Relaxed crystal structures

NiV2S4 (Fd-3m), relaxed in PBEsol:
{"group": "Fd-3m", "origin": 2, "cell": {"a": 9.499}, "sites": [["Ni", "8a", 0.125, 0.125, 0.125], ["V", "16d", 0.5, 0.5, 0.5], ["S", "32e", 0.2526, 0.2526, 0.2526]]}

CoTi2S4 (Fd-3m), relaxed in r2SCAN:
{"group": "Fd-3m", "origin": 2, "cell": {"a": 10.037}, "sites": [["Co", "8a", 0.125, 0.125, 0.125], ["Ti", "16d", 0.5, 0.5, 0.5], ["S", "32e", 0.2542, 0.2542, 0.2542]]}
